Relaxed structures from a DFT study of these cases:
- the F-F pair (F off-centre on a vacant Al site) in Al (Fm-3m); 108-site supercell
- F off-centre on a vacant Al site in Al (Fm-3m); 108-site supercell

They can include metastable forms, forms that only their symmetry keeps from distorting, and reference structures, such as a clean host or a free molecule. Many lattices were held, and may come from another functional. Learned potentials proposed many of the starting structures, and made any amorphous part.

A supercell with F in place of Al and F in place of Al (106 Al and 2 F atoms), relaxed in r2SCAN:
108
Lattice="0 0 11.9621 11.9621 0 0 0 11.9621 0" pbc="T T T"
Al 0.04 0.011 0
Al 6.027 1.947 0
Al 1.998 1.997 0
Al 9.979 2.034 0
Al 0.003 3.991 0
Al 3.997 3.977 0
Al 7.977 3.99 0
Al 1.984 5.991 0
Al 5.978 5.977 0
Al 9.966 5.979 0
Al 7.964 7.935 0
Al 3.984 7.971 0
Al 11.916 8.021 0
Al 1.996 9.971 0
Al 5.941 9.958 0
Al 3.985 11.959 0
F 8.972 10.965 1.136
Al 2.013 0.009 2
Al 10.075 0.106 2.021
Al 0.047 2.04 2.008
Al 3.987 1.996 1.99
Al 7.988 2 1.987
Al 2.006 4 1.991
Al 5.979 3.988 1.99
Al 9.978 4.007 2
Al 0.002 5.981 1.99
Al 3.975 5.969 1.991
Al 7.965 5.962 2
Al 5.934 7.928 2.008
Al 1.994 7.972 1.99
Al 9.955 7.969 1.987
Al 7.869 9.862 2.021
Al 0.006 9.982 1.987
Al 3.968 9.959 2
Al 5.975 11.949 1.987
Al 0.02 0.013 4.004
Al 2.015 2.005 3.998
Al 5.98 1.994 3.994
Al 9.981 2.014 4.004
Al 0.012 4.008 3.998
Al 3.979 3.996 3.996
Al 7.977 3.979 3.981
Al 2.002 5.972 3.996
Al 5.969 5.96 3.998
Al 9.967 5.989 3.981
Al 0.001 7.974 3.994
Al 3.966 7.963 3.998
Al 7.962 7.955 4.004
Al 1.986 9.97 3.981
Al 5.961 9.956 4.004
Al 9.961 9.976 4.01
Al 3.995 11.96 3.981
Al 7.982 11.954 4.01
Al 2.014 0.005 5.981
Al 9.979 0.01 5.981
Al 0.024 2.018 5.981
Al 3.987 1.994 5.981
Al 7.976 1.995 5.981
Al 2.005 3.998 5.981
Al 5.981 3.987 5.981
Al 9.973 4.008 5.981
Al 0 5.981 5.981
Al 3.977 5.97 5.981
Al 7.97 5.961 5.981
Al 1.994 7.974 5.981
Al 5.957 7.95 5.981
Al 9.967 7.973 5.981
Al 0.002 9.97 5.981
Al 3.967 9.964 5.981
Al 7.964 9.958 5.981
Al 5.979 11.961 5.981
Al 0.02 0.013 7.958
Al 2.015 2.005 7.965
Al 5.98 1.994 7.968
Al 9.981 2.014 7.958
Al 0.012 4.008 7.965
Al 3.979 3.996 7.966
Al 7.977 3.979 7.981
Al 2.002 5.972 7.966
Al 5.969 5.96 7.965
Al 9.967 5.989 7.981
Al 0.001 7.974 7.968
Al 3.966 7.963 7.965
Al 7.962 7.955 7.958
Al 1.986 9.97 7.981
Al 5.961 9.956 7.958
Al 9.961 9.976 7.952
Al 3.995 11.96 7.981
Al 7.982 11.954 7.952
Al 10.075 0.106 9.941
Al 7.869 9.862 9.941
Al 2.013 0.009 9.962
Al 0.047 2.04 9.954
Al 3.987 1.996 9.972
Al 7.988 2 9.975
Al 2.006 4 9.971
Al 5.979 3.988 9.972
Al 9.978 4.007 9.962
Al 0.002 5.981 9.972
Al 3.975 5.969 9.971
Al 7.965 5.962 9.962
Al 5.934 7.928 9.954
Al 1.994 7.972 9.972
Al 9.955 7.969 9.975
Al 0.006 9.982 9.975
Al 3.968 9.959 9.962
Al 5.975 11.949 9.975
F 8.972 10.965 10.826

A supercell with F in place of Al and F in place of Al (106 Al and 2 F atoms), relaxed in r2SCAN:
108
Lattice="0 0 11.9621 11.9621 0 0 0 11.9621 0" pbc="T T T"
Al 11.952 0.004 0
Al 1.982 1.997 0.006
Al 5.944 1.95 0.036
Al 3.984 3.984 0.011
Al 1.992 5.977 0.002
Al 5.976 5.971 -0.001
Al 9.964 5.98 0.002
Al 0.014 7.953 0.016
Al 5.926 9.933 0.022
Al 1.98 9.964 0.006
Al 3.967 11.951 -0.001
Al 10.02 9.913 0.119
Al 1.996 0.001 1.995
Al 9.956 0.006 2.003
Al 0.014 1.997 1.997
Al 3.969 2.001 2.017
Al 7.978 1.963 1.975
Al 1.984 3.995 2.003
Al 5.972 3.98 1.998
Al 9.969 3.999 1.995
Al 0.011 5.969 2.008
Al 3.983 5.985 1.999
Al 7.975 5.971 1.99
Al 9.98 7.945 2.029
Al 1.999 7.96 2.009
Al 5.976 7.953 1.995
Al 0.031 9.952 2.032
Al 3.959 9.956 2.018
Al 7.965 9.973 2.008
Al 5.993 11.938 1.992
Al 3.992 0.002 3.977
Al 1.99 1.994 3.996
Al 5.976 1.992 3.989
Al 9.972 1.997 3.993
Al 0.01 3.994 3.995
Al 3.975 3.997 4.003
Al 7.971 3.975 3.971
Al 1.993 5.982 3.997
Al 5.981 5.977 3.996
Al 9.972 5.975 4.001
Al 0.02 7.959 4.013
Al 3.98 7.968 3.998
Al 7.978 7.97 3.985
Al 1.996 9.967 4.01
Al 5.972 9.96 3.999
Al 9.971 9.964 4.011
Al 0 11.96 3.99
Al 7.976 11.958 3.993
Al 2.014 0.003 5.983
Al 5.977 -0.001 5.976
Al 9.97 0.004 5.984
Al 0.02 2.008 5.958
Al 3.991 1.992 5.972
Al 7.984 2 5.963
Al 1.994 3.999 5.968
Al 5.985 3.977 5.98
Al 9.983 4.009 5.959
Al 0.012 5.992 5.977
Al 3.977 5.978 5.976
Al 7.973 5.976 5.962
Al 1.983 7.969 5.979
Al 5.964 7.971 5.979
Al 9.969 7.977 5.98
Al -0.001 9.973 5.989
Al 3.977 9.966 5.977
Al 7.974 9.961 5.974
Al 0.023 0.016 7.949
Al 10.006 2.041 7.919
Al 7.974 11.959 7.934
Al 4.015 0.012 8.007
Al 2.006 2.007 7.964
Al 5.989 1.984 7.958
Al 0.025 4.014 7.953
Al 3.985 3.994 7.975
Al 7.986 4.002 7.961
Al 1.991 5.991 7.974
Al 5.967 5.96 7.973
Al 9.973 6.002 7.974
Al 7.96 7.941 7.95
Al 3.976 7.972 7.969
Al 11.956 7.988 7.988
Al 1.987 9.973 7.985
Al 5.959 9.997 7.978
Al 9.958 9.984 7.982
Al 10.056 0.122 9.886
Al 0.044 2.035 9.945
Al 8.03 2.014 9.896
Al 7.85 9.882 9.877
Al 1.987 0.001 9.973
Al 3.983 1.978 9.976
Al 2.009 3.994 9.966
Al 5.989 3.973 9.979
Al 9.981 4.018 9.952
Al 0.005 5.996 9.968
Al 3.98 5.969 9.965
Al 7.97 5.979 9.97
Al 5.945 7.942 9.959
Al 1.999 7.992 9.968
Al 9.938 7.996 9.99
Al 4.014 10.004 9.979
Al 11.933 9.99 9.989
F 6.978 0.896 10.911
F 8.804 11.072 11.022
Al 7.964 3.972 11.943
Al 9.986 2.022 11.951
Al -0.001 3.992 11.958
Al 3.979 7.963 11.961
Al 7.966 7.97 11.961

A supercell with F in place of Al and F in place of Al (106 Al and 2 F atoms), relaxed in r2SCAN:
108
Lattice="0 0 11.9621 11.9621 0 0 0 11.9621 0" pbc="T T T"
Al 0.002 0.009 0.01
Al 1.997 2.004 0.002
Al 9.973 2.014 0.002
Al 4.013 3.987 0.002
Al 1.997 5.971 0.002
Al 9.973 5.961 0.002
Al 0.002 7.966 0.01
Al 1.979 9.968 0.004
Al 5.918 9.968 0.006
Al 10.029 9.968 0.214
Al 2.005 0.011 2.002
Al 6.008 0 1.967
Al 9.98 0.026 2.048
Al 0.022 2.01 2.007
Al 3.996 2 1.988
Al 7.992 1.958 1.96
Al 2.007 3.987 1.992
Al 5.988 3.987 1.987
Al 9.974 3.987 2.002
Al 0.022 5.965 2.007
Al 3.996 5.975 1.988
Al 7.992 6.017 1.96
Al 9.98 7.949 2.048
Al 2.005 7.964 2.002
Al 6.008 7.975 1.967
Al 3.969 9.968 2.002
Al 0.06 9.968 2.06
Al 7.969 9.968 2.057
Al 0.01 0.016 4.011
Al 3.994 0.006 3.98
Al 2.009 2.007 3.99
Al 5.986 2 3.979
Al 9.973 2.005 4.007
Al 0.01 3.987 3.996
Al 3.985 3.987 3.99
Al 7.973 3.987 3.961
Al 2.009 5.968 3.99
Al 5.986 5.975 3.979
Al 9.973 5.969 4.007
Al 0.01 7.959 4.011
Al 3.994 7.969 3.98
Al 7.977 7.977 4.002
Al 2.006 9.968 4.016
Al 5.972 9.968 4.006
Al 9.976 9.968 4.04
Al 7.977 11.96 4.002
Al 2.001 0.003 5.974
Al 5.972 0.011 5.97
Al 9.963 0.003 5.995
Al 0.011 2.009 5.97
Al 3.985 2.007 5.966
Al 7.973 2.004 5.977
Al 2.006 3.987 5.969
Al 5.983 3.987 5.967
Al 9.975 3.987 5.961
Al 0.011 5.966 5.97
Al 3.985 5.968 5.966
Al 7.973 5.971 5.977
Al 2.001 7.972 5.974
Al 5.972 7.964 5.97
Al 9.963 7.972 5.995
Al 3.959 9.968 5.969
Al 7.971 9.968 5.996
Al 11.953 9.968 5.997
Al 9.983 2.03 7.94
Al 0.026 3.987 7.949
Al 9.983 5.944 7.94
Al 5.915 9.968 7.914
Al 0.011 0.006 7.964
Al 3.964 0.016 7.965
Al 7.964 0.009 7.972
Al 2.005 2.009 7.963
Al 5.967 2.01 7.953
Al 3.978 3.987 7.965
Al 7.977 3.987 7.978
Al 2.005 5.966 7.963
Al 5.967 5.965 7.953
Al 0.011 7.969 7.964
Al 3.964 7.959 7.965
Al 7.964 7.966 7.972
Al 1.978 9.968 7.984
Al 9.922 9.968 8.018
Al 10.029 0.117 9.908
Al 10.029 7.858 9.908
Al 7.76 9.968 9.908
Al 1.98 0.003 9.974
Al 5.926 0.026 9.957
Al 0.034 2.03 9.954
Al 3.968 2.005 9.964
Al 7.973 2.014 9.964
Al 2.014 3.987 9.962
Al 5.973 3.987 9.963
Al 9.983 3.987 9.954
Al 0.034 5.944 9.954
Al 3.968 5.969 9.964
Al 7.973 5.961 9.964
Al 5.926 7.949 9.957
Al 1.98 7.972 9.974
Al 3.934 9.968 9.961
Al 11.919 9.968 10.015
F 8.846 8.831 11.091
F 8.846 11.106 11.091
Al 6.015 1.958 11.945
Al 6.015 6.017 11.945
Al 7.976 3.987 11.961
Al 11.959 3.987 11.96
Al 3.973 7.977 11.96
Al 3.973 11.96 11.96

A supercell with F in place of Al and F in place of Al (106 Al and 2 F atoms), relaxed in r2SCAN:
108
Lattice="0 0 11.9621 11.9621 0 0 0 11.9621 0" pbc="T T T"
Al 0.024 0.008 0.025
Al 2.012 2.004 0.014
Al 9.975 2.024 0.008
Al 0.01 4.001 0.012
Al 4.002 3.973 0.002
Al 2.009 5.966 0.005
Al 5.971 5.963 0.014
Al 9.965 5.981 0.002
Al 0.025 7.949 0.028
Al 3.973 7.965 0.012
Al 7.967 7.951 0.025
Al 1.994 9.972 0.002
Al 5.951 9.962 0.008
Al 10.046 9.891 0.131
Al 2.007 0.004 1.999
Al 0.026 2.007 2.009
Al 3.995 1.992 1.992
Al 7.993 1.962 1.958
Al 2.009 3.992 2.004
Al 5.983 3.98 1.992
Al 9.973 4 2.006
Al 0.012 5.967 2.015
Al 3.982 5.966 2.004
Al 7.971 5.968 1.999
Al 5.968 7.949 2.009
Al 9.986 7.933 2.036
Al 2.008 7.963 2.015
Al 0.042 9.951 2.036
Al 3.975 9.964 2.006
Al 7.977 9.958 2.013
Al 6.012 11.944 1.958
Al 9.979 11.96 2.013
Al 0.004 0.003 3.981
Al 3.989 0.007 3.96
Al 7.971 0.004 3.968
Al 2.007 1.998 3.979
Al 5.97 2.005 3.961
Al 9.971 1.998 3.994
Al 0.005 4 3.996
Al 3.979 3.996 3.983
Al 7.968 3.986 3.96
Al 2.002 5.972 3.991
Al 5.976 5.968 3.979
Al 9.975 5.982 4.015
Al 0.011 7.964 4.013
Al 3.974 7.97 3.996
Al 7.972 7.971 3.981
Al 1.992 9.962 4.015
Al 5.977 9.966 3.994
Al 9.972 9.965 4.007
Al 5.939 0.018 5.938
Al 7.957 2.036 5.938
Al 2.006 0.005 5.969
Al 9.966 0.01 5.962
Al 0.013 2.019 5.966
Al 3.973 2.005 5.959
Al 1.999 4.003 5.97
Al 5.969 4.001 5.959
Al 9.973 4.001 5.976
Al 3.972 5.976 5.97
Al 7.97 5.969 5.969
Al 11.96 5.988 5.983
Al 1.986 7.977 5.983
Al 5.956 7.962 5.966
Al 9.951 8.006 6.017
Al 3.974 9.964 5.976
Al 7.964 9.97 5.962
Al 11.931 9.986 6.017
Al 7.897 0.077 7.844
Al 5.956 2.019 7.946
Al 9.976 2.018 7.95
Al 5.957 9.961 7.95
Al 0.03 0.007 7.966
Al 2.008 2.004 7.962
Al 0.01 4.005 7.96
Al 3.972 4.003 7.97
Al 7.978 3.987 7.973
Al 1.979 5.996 7.973
Al 5.971 5.967 7.962
Al 9.965 5.982 7.98
Al 7.968 7.945 7.966
Al 3.969 7.965 7.96
Al 11.912 8.025 8
Al 1.993 9.972 7.98
Al 3.988 11.959 7.973
F 9.072 10.865 8.837
Al 7.993 2.002 9.944
Al 5.972 11.944 9.944
Al 2.012 0.006 9.973
Al 10.108 0.14 9.968
Al 3.986 1.991 9.965
Al 0.066 2.059 9.968
Al 2.014 4.008 9.968
Al 5.984 3.989 9.965
Al 9.974 4.006 9.964
Al 3.967 5.961 9.968
Al 7.969 5.963 9.973
Al 11.959 5.979 9.972
Al 5.915 7.909 9.968
Al 1.995 7.978 9.972
Al 9.95 7.966 9.993
Al 7.835 9.828 9.968
Al 0.009 9.987 9.993
Al 3.969 9.963 9.964
F 8.871 11.066 11.099
Al 6.031 1.944 11.937
Al 7.978 3.987 11.957
Al 3.988 11.958 11.957
